Relaxed structures from a DFT study of Cl on C's site next to a vacancy of C in SiC (P63mc)

They can include metastable forms and reference structures, such as a clean host or a free molecule. Learned potentials proposed many of the starting structures, and made any amorphous part.

A periodic cell (C198ClSi200, charge +3), relaxed in r2SCAN:
399
Lattice="15.3893 0 0 -7.6947 13.3275 0 0 0 20.1545" pbc="T T T"
Si 6.159 0.001 0
Si 9.237 0.002 0.003
Si 12.316 0.005 0
Si 7.7 2.666 0.002
Si 10.779 2.667 0
Si 0.002 10.665 0
Si 3.081 10.667 0.002
C 6.161 0.002 1.89
C 9.241 0.005 1.895
C 12.322 0.013 1.897
C -1.522 2.676 1.86
C 1.56 2.67 1.853
C 4.629 2.668 1.881
C 7.706 2.667 1.894
C 10.788 2.669 1.897
C 0.014 5.347 1.853
C 3.084 5.335 1.878
C 6.159 5.333 1.888
C 9.235 5.334 1.888
C 12.3 5.344 1.854
C -4.618 7.999 1.886
C -1.539 8.002 1.881
C 1.547 8.006 1.881
C 4.619 7.999 1.888
C 7.695 7.997 1.888
C -6.154 10.66 1.886
C -3.076 10.663 1.888
C 0.004 10.666 1.89
C 3.084 10.671 1.894
C 6.158 10.663 1.888
C -4.612 13.325 1.881
C 7.7 13.311 1.854
Si 0.028 1.761 2.434
Si -1.539 4.476 2.434
Si 3.094 1.774 2.49
Si 6.165 1.778 2.514
Si 9.247 1.781 2.521
Si 12.339 1.794 2.513
Si 1.544 4.446 2.481
Si 4.621 4.444 2.509
Si 7.697 4.445 2.515
Si 10.775 4.449 2.505
Si -3.078 7.113 2.503
Si 0.006 7.124 2.49
Si 3.081 7.111 2.509
Si 6.157 7.109 2.514
Si 9.234 7.11 2.514
Si -4.615 9.775 2.513
Si -1.537 9.779 2.512
Si 1.545 9.782 2.514
Si 4.62 9.775 2.515
Si 7.696 9.773 2.514
Si -6.152 12.437 2.503
Si -3.073 12.439 2.512
Si 0.006 12.443 2.518
Si 3.087 12.449 2.521
Si 6.163 12.439 2.505
C 0.064 1.738 4.294
C -1.541 4.518 4.294
C 3.108 1.768 4.389
C 6.17 1.779 4.415
C 9.263 1.785 4.425
C 1.533 4.44 4.385
C 4.614 4.442 4.411
C 7.696 4.444 4.416
C 10.777 4.448 4.411
C -3.08 7.112 4.411
C 0.007 7.139 4.389
C 3.076 7.107 4.411
C 6.154 7.107 4.414
C 9.232 7.108 4.414
C -4.617 9.774 4.414
C -1.537 9.779 4.412
C 1.547 9.785 4.415
C 4.618 9.775 4.416
C 7.694 9.773 4.414
C -6.153 12.436 4.411
C -3.073 12.438 4.412
C 0.009 12.445 4.418
C 6.163 12.44 4.411
C 3.099 12.461 4.425
C 12.386 1.82 4.456
Si -1.384 2.755 4.864
Si 0.002 0.002 4.998
Si 6.161 0.001 5.032
Si 9.243 0.006 5.037
Si 12.34 0.022 5.033
Si 1.567 2.64 4.951
Si 4.627 2.664 5.023
Si 7.707 2.668 5.031
Si 10.806 2.68 5.033
Si -3.075 5.332 4.998
Si 3.072 5.328 5.017
Si 6.153 5.331 5.03
Si 9.231 5.333 5.029
Si -0.008 5.369 4.951
Si -1.541 8.005 5.021
Si 1.543 8.007 5.023
Si 4.615 7.995 5.03
Si 7.691 7.995 5.031
Si 10.769 7.997 5.027
Si -3.078 10.662 5.029
Si 0.003 10.667 5.032
Si 3.086 10.673 5.031
Si 6.156 10.66 5.029
Si 9.232 10.659 5.027
Si -4.611 13.322 5.021
Si -0.303 3.38 6.833
C 12.311 0.025 6.939
C 15.363 0.033 6.924
C 1.461 2.63 6.87
C 4.584 2.659 6.922
C 7.691 2.66 6.927
C 10.794 2.653 6.939
C -0.07 5.282 6.87
C 3.049 5.315 6.925
C 6.141 5.326 6.925
C 9.227 5.324 6.927
C 12.327 5.292 6.924
C -1.548 7.991 6.922
C 1.516 7.972 6.922
C 4.605 7.987 6.925
C 7.686 7.992 6.925
C 10.771 7.987 6.925
C -3.084 10.659 6.924
C -0.005 10.658 6.926
C 3.071 10.662 6.927
C 6.146 10.66 6.927
C 9.224 10.666 6.925
C -4.627 13.323 6.922
C -1.545 13.325 6.926
C 1.535 13.325 6.932
Si 1.533 0.88 7.531
Si 4.61 0.881 7.549
Si 3.02 3.542 7.527
Si -1.55 6.219 7.531
Si 1.499 6.176 7.527
Si -3.086 8.885 7.55
Si -0.01 8.883 7.549
Si -4.621 11.544 7.55
Si 13.827 0.845 7.64
Si 7.686 0.883 7.558
Si 10.753 0.878 7.57
Si 6.139 3.553 7.55
Si 9.219 3.558 7.563
Si 12.261 3.556 7.64
Si 4.6 6.21 7.552
Si 7.681 6.217 7.555
Si 10.754 6.21 7.559
Si 3.068 8.871 7.55
Si 6.146 8.875 7.555
Si 9.221 8.878 7.556
Si -1.545 11.547 7.554
Si 1.53 11.546 7.558
Si 4.613 11.537 7.563
Si 7.677 11.54 7.559
Cl -0.017 3.545 9.422
C 3.079 3.547 9.446
C 6.153 3.553 9.448
C 1.533 6.225 9.446
C -3.094 8.888 9.449
C 3.076 8.884 9.448
C -4.623 11.536 9.449
C 1.539 0.862 9.451
C 4.613 0.88 9.451
C 7.687 0.885 9.456
C 10.759 0.881 9.468
C 13.829 0.853 9.507
C 9.215 3.553 9.457
C 12.269 3.554 9.507
C -1.562 6.233 9.451
C 4.602 6.211 9.45
C 7.686 6.216 9.452
C 10.767 6.213 9.454
C -0.009 8.886 9.451
C 6.148 8.88 9.452
C 9.224 8.88 9.452
C -1.546 11.547 9.452
C 1.531 11.546 9.456
C 4.607 11.535 9.457
C 7.686 11.549 9.454
Si 10.7 2.645 10.113
Si 4.652 2.651 10.079
Si 7.681 2.657 10.083
Si 3.08 5.333 10.091
Si 6.149 5.33 10.08
Si 9.218 5.332 10.086
Si 12.287 5.354 10.116
Si -1.563 8.042 10.084
Si 1.543 8.035 10.079
Si 4.612 7.992 10.08
Si 7.686 7.992 10.08
Si 10.76 7.998 10.081
Si 6.148 10.649 10.086
Si -3.081 10.66 10.08
Si -0.009 10.667 10.082
Si 3.063 10.655 10.083
Si 9.229 10.651 10.081
Si -4.59 13.284 10.084
Si -1.54 13.318 10.082
Si 1.517 13.315 10.089
Si 4.562 13.275 10.113
Si 7.701 13.295 10.116
Si 1.817 2.49 10.208
Si 13.561 2.499 10.241
Si -0.013 5.66 10.208
C 1.541 2.653 11.998
C 4.614 2.661 11.966
C 7.687 2.663 11.968
C 10.756 2.658 11.987
C 13.833 2.656 12.018
C -0.01 5.34 11.998
C 3.073 5.329 11.966
C 6.149 5.328 11.964
C 9.226 5.329 11.969
C 12.301 5.334 11.983
C -1.547 8 11.97
C 1.533 7.997 11.966
C 4.611 7.993 11.964
C 7.688 7.993 11.966
C 10.765 7.994 11.966
C -3.084 10.659 11.966
C -0.006 10.66 11.968
C 3.071 10.657 11.968
C 6.149 10.657 11.969
C 9.227 10.658 11.966
C -4.619 13.319 11.97
C -1.544 13.324 11.968
C 1.529 13.322 11.974
C 4.602 13.318 11.987
C 7.691 13.317 11.983
Si -0.002 1.747 12.629
Si 3.109 1.752 12.64
Si 6.157 1.77 12.607
Si 9.212 1.767 12.617
Si 4.621 4.44 12.606
Si 7.686 4.44 12.605
Si 10.753 4.442 12.617
Si -1.566 4.456 12.629
Si 1.554 4.452 12.617
Si -3.09 7.119 12.614
Si -0.006 7.148 12.64
Si 3.078 7.113 12.606
Si 6.151 7.106 12.602
Si 9.225 7.107 12.604
Si -4.622 9.771 12.603
Si -1.546 9.782 12.608
Si 1.533 9.779 12.607
Si 4.61 9.768 12.605
Si 7.689 9.767 12.604
Si -6.152 12.423 12.614
Si -3.075 12.43 12.608
Si -0.008 12.435 12.608
Si 3.058 12.426 12.617
Si 6.145 12.422 12.617
Si 12.265 1.751 12.655
C -0.003 1.774 14.5
C 3.08 1.772 14.508
C 6.153 1.774 14.495
C 9.226 1.773 14.502
C 12.302 1.772 14.519
C -1.543 4.442 14.5
C 1.535 4.441 14.492
C 4.614 4.44 14.492
C 7.69 4.44 14.494
C 10.767 4.44 14.5
C -3.082 7.109 14.497
C -0.004 7.113 14.508
C 3.074 7.107 14.492
C 6.152 7.106 14.492
C 9.23 7.106 14.493
C -4.62 9.772 14.492
C -1.542 9.774 14.495
C 1.535 9.773 14.495
C 4.612 9.771 14.494
C 7.691 9.771 14.493
C -6.157 12.436 14.497
C -3.079 12.436 14.495
C -0.004 12.437 14.497
C 3.071 12.435 14.502
C 6.151 12.436 14.5
Si 1.539 2.663 15.127
Si 4.623 2.666 15.128
Si 7.69 2.665 15.126
Si 10.759 2.666 15.134
Si 13.846 2.663 15.131
Si -0.002 5.333 15.127
Si 3.08 5.333 15.121
Si 6.154 5.331 15.121
Si 9.225 5.331 15.123
Si 12.302 5.334 15.127
Si -1.547 8.003 15.129
Si 1.542 8.002 15.128
Si 4.616 7.996 15.121
Si 7.691 7.995 15.121
Si 10.765 7.998 15.122
Si -3.082 10.66 15.123
Si -0.003 10.662 15.125
Si 3.075 10.658 15.126
Si 6.152 10.655 15.123
Si 9.231 10.656 15.122
Si -4.616 13.317 15.129
Si -1.541 13.325 15.125
Si 1.532 13.324 15.13
Si 4.61 13.316 15.134
Si 7.693 13.318 15.127
C 6.156 0 17.008
C 9.232 0 17.012
C -1.539 2.666 17.005
C 1.541 2.666 17.002
C 4.62 2.665 17.006
C 7.694 2.665 17.01
C 10.769 2.665 17.011
C 0.001 5.333 17.002
C 3.079 5.332 17
C 6.155 5.331 17.005
C 9.23 5.33 17.006
C 12.309 5.332 17.005
C -4.619 7.998 17.003
C -1.541 8 17.007
C 1.54 8 17.006
C 4.616 7.997 17.005
C 7.693 7.996 17.005
C -6.156 10.66 17.003
C -3.079 10.662 17.006
C 0 10.663 17.008
C 3.077 10.662 17.01
C 6.153 10.66 17.006
C -4.615 13.325 17.007
C 4.614 13.325 17.011
C 7.694 13.325 17.005
Si 1.541 0.886 17.632
Si 4.619 0.888 17.638
Si 7.694 0.889 17.642
Si 10.77 0.888 17.643
Si 13.849 0.886 17.634
Si 0.002 3.555 17.63
Si 3.083 3.556 17.631
Si 6.158 3.555 17.639
Si 9.232 3.555 17.642
Si 12.308 3.555 17.634
Si -1.541 6.223 17.632
Si 1.543 6.224 17.631
Si 4.619 6.221 17.635
Si 7.693 6.22 17.637
Si 10.766 6.223 17.632
Si -3.081 8.887 17.637
Si 0 8.888 17.638
Si 3.08 8.887 17.639
Si 6.155 8.884 17.637
Si 9.231 8.884 17.636
Si -4.617 11.547 17.637
Si 4.616 11.549 17.642
Si 7.694 11.544 17.632
Si -1.54 11.551 17.639
Si 1.539 11.551 17.642
C 1.543 0.888 19.52
C 4.62 0.889 19.53
C 7.698 0.89 19.536
C 10.776 0.891 19.536
C 13.853 0.889 19.522
C 0.006 3.558 19.517
C 3.088 3.558 19.519
C 6.162 3.556 19.531
C 9.238 3.555 19.536
C 12.313 3.557 19.522
C -1.538 6.224 19.52
C 1.547 6.226 19.519
C 4.621 6.222 19.528
C 7.695 6.221 19.531
C 10.767 6.225 19.52
C -3.079 8.887 19.529
C 0.002 8.888 19.53
C 3.082 8.89 19.531
C 6.157 8.885 19.531
C 9.233 8.885 19.529
C -4.616 11.549 19.529
C 7.696 11.544 19.52
C -1.538 11.552 19.533
C 1.541 11.553 19.536
C 4.62 11.555 19.536
Si -1.535 2.668 20.129
Si 1.551 2.669 20.127
Si 4.624 2.668 20.146
Si 0.009 5.34 20.127
Si 3.084 5.335 20.142
Si 12.304 5.34 20.129
Si -4.618 7.999 20.149
Si -1.539 8.001 20.145
Si 1.544 8.003 20.146
Si -6.155 10.66 20.149
Si -4.614 13.326 20.145
Si 7.698 13.318 20.129
Si 6.158 5.333 20.152
Si 9.234 5.334 20.151
Si 4.619 7.999 20.152
Si 7.695 7.997 20.152
Si -3.077 10.663 20.152
Si 6.158 10.661 20.151

A periodic cell (C198ClSi200, charge +2, net moment 1 μB), relaxed in r2SCAN:
399
Lattice="15.3893 0 0 -7.6947 13.3275 0 0 0 20.1545" pbc="T T T"
Si 4.584 2.646 0.015
Si 7.668 2.655 0.009
Si 10.748 2.664 -0.002
Si 6.143 5.323 0.002
Si 9.218 5.326 0
Si -1.54 7.985 -0.001
Si 1.534 7.993 -0.001
Si -3.061 10.635 0.001
Si -0.004 10.652 0.003
Si -1.579 13.302 0.023
Cl 15.362 0.011 1.831
C 9.194 0 1.889
C 12.259 0.009 1.879
C 4.57 2.623 1.906
C 1.518 2.705 1.88
C 7.662 2.652 1.899
C 10.751 2.664 1.89
C 13.809 2.693 1.878
C -0.005 5.33 1.888
C 3.083 5.336 1.887
C 6.149 5.329 1.892
C 9.218 5.329 1.89
C 12.291 5.335 1.883
C -1.52 7.96 1.888
C 1.547 7.991 1.89
C 4.623 7.991 1.883
C 7.714 8.037 1.887
C 10.777 7.978 1.882
C -3.002 10.565 1.885
C 0.015 10.649 1.895
C -6.051 10.733 1.856
C 3.083 10.66 1.888
C 6.16 10.659 1.873
C -1.597 13.298 1.914
Si -5.312 12.543 2.413
Si 6.124 1.749 2.544
Si 9.206 1.776 2.528
Si 12.275 1.791 2.539
Si 4.608 4.435 2.534
Si 7.683 4.436 2.526
Si 10.755 4.447 2.524
Si -1.568 4.492 2.524
Si 1.549 4.494 2.529
Si -3.075 7.106 2.522
Si 0.01 7.103 2.525
Si 3.085 7.111 2.525
Si 6.17 7.121 2.523
Si 9.237 7.111 2.519
Si -4.57 9.747 2.507
Si -1.495 9.721 2.526
Si 4.606 9.743 2.522
Si 1.546 9.765 2.526
Si 7.762 9.842 2.522
Si -0.027 12.422 2.536
Si 3.014 12.432 2.526
Si 3.006 1.785 2.597
Si -0.029 2.109 2.624
Si -3.044 12.285 2.641
Si 5.868 12.294 2.618
C -6.047 12.496 4.329
C 0.002 1.815 4.423
C 6.159 1.771 4.435
C 9.234 1.778 4.42
C 12.311 1.784 4.423
C 7.698 4.445 4.419
C 10.773 4.447 4.416
C -1.54 4.451 4.416
C 1.548 4.452 4.42
C 4.627 4.451 4.423
C -3.069 7.109 4.415
C 0.013 7.105 4.418
C 3.091 7.112 4.417
C 6.172 7.123 4.414
C 9.244 7.116 4.412
C -4.584 9.776 4.404
C -1.513 9.758 4.423
C 1.555 9.772 4.419
C 4.634 9.779 4.413
C 7.727 9.808 4.406
C 0.02 12.434 4.427
C 3.086 12.442 4.417
C 6.161 12.447 4.416
C 3.092 1.801 4.469
C -3.003 12.416 4.514
Si 0.067 0.005 4.981
Si 10.763 2.675 5.049
Si -3.082 5.34 5.047
Si 6.168 5.343 5.044
Si 9.235 5.339 5.042
Si -4.605 8.002 5.04
Si -1.527 7.99 5.049
Si 1.55 7.997 5.046
Si 4.63 7.998 5.045
Si 7.715 8.014 5.033
Si -6.105 10.7 4.997
Si 3.087 10.661 5.047
Si 3.138 0.01 5.085
Si 9.24 0.003 5.052
Si 12.303 0.016 5.063
Si 1.564 2.693 5.081
Si 4.64 2.683 5.065
Si 7.697 2.67 5.05
Si 13.83 2.688 5.067
Si 0.005 5.339 5.051
Si 3.092 5.341 5.051
Si -3.042 10.641 5.077
Si 0.015 10.656 5.051
Si 6.178 10.65 5.053
Si -1.498 13.325 5.087
C 0.024 0.005 6.881
C 9.245 0.004 6.935
C 12.321 0.004 6.932
C -1.534 2.672 6.935
C 1.545 2.674 6.946
C 4.63 2.674 6.945
C 7.703 2.671 6.936
C 10.777 2.67 6.932
C -3.074 5.334 6.931
C 0.006 5.333 6.933
C 3.086 5.336 6.933
C 6.165 5.34 6.93
C 9.239 5.337 6.928
C -4.607 8.001 6.926
C -1.53 7.993 6.934
C 1.548 7.998 6.931
C 4.626 8.002 6.928
C 7.706 8.01 6.92
C -6.133 10.683 6.901
C 0.012 10.662 6.936
C 3.089 10.665 6.929
C 6.169 10.669 6.926
C 3.104 0.009 6.956
C 6.181 0.008 6.962
C -3.061 10.652 6.953
Si 13.867 0.889 7.548
Si 9.246 8.899 7.546
Si 7.716 11.557 7.542
Si 1.556 0.891 7.561
Si 4.64 0.898 7.583
Si 7.711 0.897 7.58
Si 10.778 0.894 7.568
Si 0.005 3.562 7.572
Si 3.091 3.562 7.574
Si 6.168 3.564 7.571
Si 9.237 3.562 7.565
Si 12.311 3.56 7.568
Si -1.534 6.221 7.566
Si 1.546 6.223 7.565
Si 4.626 6.225 7.564
Si 7.703 6.23 7.559
Si 10.776 6.225 7.561
Si -3.068 8.88 7.573
Si 0.008 8.885 7.566
Si 3.086 8.887 7.563
Si 6.167 8.888 7.56
Si -4.598 11.553 7.567
Si -1.524 11.551 7.576
Si 1.548 11.553 7.566
Si 4.625 11.551 7.562
C 13.86 0.888 9.442
C 9.239 8.893 9.444
C 7.703 11.556 9.439
C 1.543 0.89 9.452
C 4.626 0.894 9.469
C 7.705 0.894 9.468
C 10.778 0.891 9.457
C 0.003 3.557 9.459
C 3.083 3.557 9.462
C 6.163 3.559 9.462
C 9.237 3.558 9.458
C 12.314 3.555 9.457
C -1.536 6.219 9.457
C 1.543 6.221 9.457
C 4.622 6.223 9.456
C 7.699 6.225 9.452
C 10.775 6.222 9.454
C -3.072 8.882 9.462
C 0.005 8.886 9.458
C 3.083 8.887 9.454
C 6.161 8.889 9.451
C -4.609 11.552 9.458
C -1.531 11.552 9.465
C 1.545 11.553 9.458
C 4.622 11.552 9.451
Si 0.006 0.001 10.072
Si 3.085 0.002 10.079
Si 6.165 0.002 10.087
Si 9.239 0.002 10.084
Si 12.317 0.001 10.073
Si -1.536 2.666 10.075
Si 1.543 2.668 10.079
Si 4.624 2.67 10.086
Si 7.7 2.67 10.086
Si 10.774 2.668 10.08
Si -3.077 5.334 10.078
Si 0.003 5.334 10.08
Si 3.083 5.335 10.081
Si 6.161 5.336 10.081
Si 9.236 5.335 10.079
Si -4.614 7.999 10.076
Si -1.534 7.996 10.081
Si 1.543 7.998 10.08
Si 4.621 7.999 10.077
Si 7.701 8.001 10.073
Si -6.15 10.665 10.072
Si -3.071 10.661 10.081
Si 0.006 10.662 10.083
Si 3.082 10.663 10.077
Si 6.163 10.665 10.07
C -0.001 0 11.961
C 3.078 0 11.967
C 6.157 0.001 11.973
C 9.233 0 11.971
C 12.311 0 11.962
C 1.539 2.666 11.966
C 4.618 2.667 11.972
C 7.694 2.667 11.974
C 10.77 2.666 11.968
C 13.849 2.665 11.963
C 0 5.332 11.966
C 3.08 5.332 11.968
C 6.156 5.332 11.969
C 9.232 5.332 11.967
C 12.309 5.331 11.965
C -1.538 7.995 11.968
C 1.54 7.997 11.967
C 4.618 7.997 11.965
C 7.695 7.997 11.962
C 10.771 7.996 11.964
C -6.156 10.663 11.962
C -3.076 10.661 11.967
C 0.002 10.662 11.97
C 3.078 10.662 11.965
C 6.157 10.663 11.96
Si -0.002 1.777 12.588
Si 3.079 1.778 12.593
Si 6.155 1.777 12.602
Si 9.231 1.777 12.599
Si 12.307 1.778 12.59
Si -1.541 4.445 12.589
Si 1.539 4.445 12.591
Si 4.617 4.443 12.6
Si 7.693 4.443 12.6
Si 10.77 4.443 12.595
Si -3.079 7.108 12.593
Si 0 7.109 12.595
Si 3.078 7.109 12.595
Si 6.156 7.108 12.594
Si 9.232 7.108 12.594
Si -4.616 9.772 12.589
Si -1.537 9.772 12.595
Si 1.539 9.773 12.596
Si 4.616 9.773 12.589
Si 7.694 9.772 12.587
Si -6.157 12.439 12.588
Si -3.077 12.438 12.594
Si -0.001 12.438 12.601
Si 3.075 12.438 12.592
Si 6.154 12.439 12.586
C -0.007 1.776 14.488
C 3.073 1.776 14.489
C 6.149 1.774 14.499
C 9.225 1.775 14.496
C 12.303 1.777 14.487
C -1.544 4.445 14.485
C 1.535 4.445 14.486
C 4.612 4.438 14.498
C 7.689 4.439 14.497
C 10.766 4.441 14.492
C -3.082 7.107 14.49
C -0.003 7.107 14.491
C 3.074 7.106 14.492
C 6.151 7.104 14.492
C 9.229 7.105 14.491
C -4.619 9.769 14.485
C -1.541 9.77 14.49
C 1.534 9.771 14.492
C 4.609 9.77 14.486
C 7.689 9.769 14.484
C -6.164 12.437 14.488
C -3.082 12.435 14.489
C -0.009 12.437 14.499
C 3.067 12.436 14.488
C 6.147 12.437 14.487
Si 1.535 2.672 15.093
Si 4.611 2.661 15.118
Si 7.686 2.663 15.119
Si 10.762 2.665 15.11
Si 13.84 2.671 15.094
Si -0.005 5.333 15.106
Si 3.074 5.33 15.111
Si 6.151 5.327 15.116
Si 9.226 5.329 15.114
Si 12.304 5.331 15.108
Si -1.542 7.994 15.11
Si 1.535 7.995 15.112
Si 4.612 7.993 15.109
Si 7.689 7.991 15.108
Si 10.768 7.992 15.108
Si -3.079 10.656 15.104
Si -0.005 10.658 15.114
Si 3.07 10.659 15.108
Si 6.146 10.654 15.094
Si 9.231 10.653 15.092
Si -4.619 13.324 15.096
Si -1.549 13.325 15.119
Si 1.527 13.326 15.114
Si 4.601 13.325 15.094
Si 7.685 13.325 15.093
C 1.529 2.676 16.985
C 4.602 2.654 17.017
C 7.679 2.659 17.013
C 10.757 2.664 17.004
C 13.834 2.676 16.987
C -0.008 5.331 16.999
C 3.07 5.329 17.005
C 6.146 5.323 17.01
C 9.223 5.326 17.006
C 12.302 5.33 17.001
C -1.544 7.991 17.002
C 1.533 7.993 17.004
C 4.609 7.992 17.003
C 7.686 7.991 17.001
C 10.767 7.99 16.999
C 9.231 10.648 16.983
C -3.079 10.652 16.994
C -0.008 10.657 17.006
C 3.068 10.658 17.001
C 6.139 10.652 16.988
C -4.626 13.317 16.988
C -1.559 13.322 17.017
C 1.519 13.324 17.009
C 4.589 13.322 16.987
C 7.676 13.324 17.014
Si 1.55 0.907 17.563
Si 4.594 0.875 17.646
Si 7.672 0.883 17.643
Si 10.745 0.888 17.627
Si 13.796 0.908 17.57
Si 6.141 3.546 17.643
Si -0.013 3.559 17.614
Si 3.071 3.556 17.629
Si 9.216 3.551 17.636
Si 12.29 3.559 17.624
Si -1.548 6.217 17.628
Si 1.532 6.218 17.63
Si 4.61 6.215 17.632
Si 7.684 6.214 17.635
Si 10.761 6.215 17.629
Si -3.083 8.875 17.628
Si -0.007 8.88 17.633
Si 3.07 8.88 17.63
Si 6.147 8.873 17.624
Si 9.229 8.871 17.624
Si -4.615 11.533 17.604
Si -1.546 11.542 17.635
Si 1.527 11.546 17.633
Si 4.601 11.545 17.616
Si 7.687 11.508 17.573
C 1.513 0.911 19.471
C 7.655 0.877 19.544
C 10.744 0.886 19.529
C 13.792 0.905 19.486
C 3.059 3.549 19.533
C 6.126 3.538 19.544
C 9.21 3.546 19.536
C -0.019 3.557 19.52
C 12.291 3.552 19.526
C -1.549 6.211 19.526
C 1.531 6.216 19.53
C 4.608 6.216 19.53
C 7.68 6.216 19.535
C 10.758 6.211 19.526
C -3.08 8.868 19.525
C -0.004 8.878 19.532
C 3.073 8.881 19.529
C 6.151 8.885 19.526
C 9.228 8.877 19.52
C -4.611 11.513 19.493
C -1.544 11.538 19.533
C 1.53 11.546 19.532
C 4.606 11.549 19.52
C 7.692 11.522 19.491
C 4.555 0.858 19.577
Si 15.35 0 19.692
Si 1.516 2.687 20.13
Si 13.83 2.688 20.129
Si -0.01 5.338 20.147
Si 3.071 5.333 20.15
Si 12.296 5.333 20.146
Si 4.611 7.992 20.146
Si 10.769 7.986 20.148
Si -6.127 10.646 20.14
Si 3.064 10.654 20.148
Si 6.135 10.655 20.128
Si -4.71 13.265 20.134
Si 4.573 13.316 20.13
Si 7.694 7.997 20.152
Si 1.505 13.321 20.152
